Relaxed crystal structures

Cu2Ge (Pnma), relaxed in r2SCAN:
{"group": "Pnma", "cell": {"a": 5.782, "b": 3.649, "c": 7.519}, "sites": [["Cu", "4c", 0.1141, 0.25, 0.2386], ["Cu", "4c", 0.1149, 0.25, 0.5844], ["Ge", "4c", 0.166, 0.25, 0.9103]]}

Mo2Ge (I4/mcm), relaxed in r2SCAN:
{"group": "I4/mcm", "cell": {"a": 6.023, "c": 5.058}, "sites": [["Mo", "8h", 0.1494, 0.6494, 0], ["Ge", "4a", 0, 0, 0.25]]}

Ta2Ge (P-62m), relaxed in r2SCAN:
{"group": "P-62m", "cell": {"a": 7.164, "c": 3.41}, "sites": [["Ta", "3f", 0.2652, 0, 0], ["Ta", "3g", 0.5954, 0, 0.5], ["Ge", "2c", "1/3", "2/3", 0], ["Ge", "1b", 0, 0, 0.5]]}

Nb2Ge (Fddd), relaxed in r2SCAN:
{"group": "Fddd", "origin": 2, "cell": {"a": 5.132, "b": 8.957, "c": 17.806}, "sites": [["Nb", "16g", 0.125, 0.125, 0.0454], ["Nb", "16f", 0.125, 0.454, 0.125], ["Ge", "16g", 0.125, 0.125, 0.501]]}

Rh2Ge (Fm-3m), relaxed in PBEsol:
{"group": "Fm-3m", "cell": {"a": 5.678}, "sites": [["Rh", "8c", 0.25, 0.25, 0.25], ["Ge", "4a", 0, 0, 0]]}

Nb2Ge (I4/mmm), relaxed in PBEsol:
{"group": "I4/mmm", "cell": {"a": 3.754, "c": 14.356}, "sites": [["Nb", "4c", 0, 0.5, 0], ["Nb", "4e", 0, 0, 0.323], ["Ge", "4e", 0, 0, 0.1395]]}

Nb2Ge (Cmce), relaxed in r2SCAN:
{"group": "Cmce", "cell": {"a": 14.438, "b": 5.353, "c": 5.353}, "sites": [["Nb", "8f", 0, 0.2672, 0.2341], ["Nb", "8d", 0.3231, 0, 0], ["Ge", "8d", 0.1397, 0, 0]]}

Nb2Ge (P4/nmm), relaxed in PBEsol:
{"group": "P4/nmm", "origin": 2, "cell": {"a": 3.726, "c": 7.27}, "sites": [["Nb", "2a", 0.75, 0.25, 0], ["Nb", "2c", 0.25, 0.25, 0.6403], ["Ge", "2c", 0.25, 0.25, 0.2762]]}

Nb2Ge (Pmmn), relaxed in r2SCAN:
{"group": "Pmmn", "origin": 2, "cell": {"a": 3.516, "b": 4.014, "c": 7.295}, "sites": [["Nb", "2b", 0.25, 0.75, 0.0109], ["Nb", "2a", 0.25, 0.25, 0.641], ["Ge", "2a", 0.25, 0.25, 0.2764]]}

Ti2Ge (I4/mmm), relaxed in PBEsol:
{"group": "I4/mmm", "cell": {"a": 3.632, "c": 14.298}, "sites": [["Ti", "4c", 0, 0.5, 0], ["Ti", "4e", 0, 0, 0.3211], ["Ge", "4e", 0, 0, 0.1387]]}

Zr2Ge (I4/mmm), relaxed in PBEsol:
{"group": "I4/mmm", "cell": {"a": 3.899, "c": 15.334}, "sites": [["Zr", "4c", 0, 0.5, 0], ["Zr", "4e", 0, 0, 0.3196], ["Ge", "4e", 0, 0, 0.1387]]}

La2Ge (I4/mmm), relaxed in r2SCAN:
{"group": "I4/mmm", "cell": {"a": 4.614, "c": 17.172}, "sites": [["La", "4c", 0, 0.5, 0], ["La", "4e", 0, 0, 0.3162], ["Ge", "4e", 0, 0, 0.1336]]}
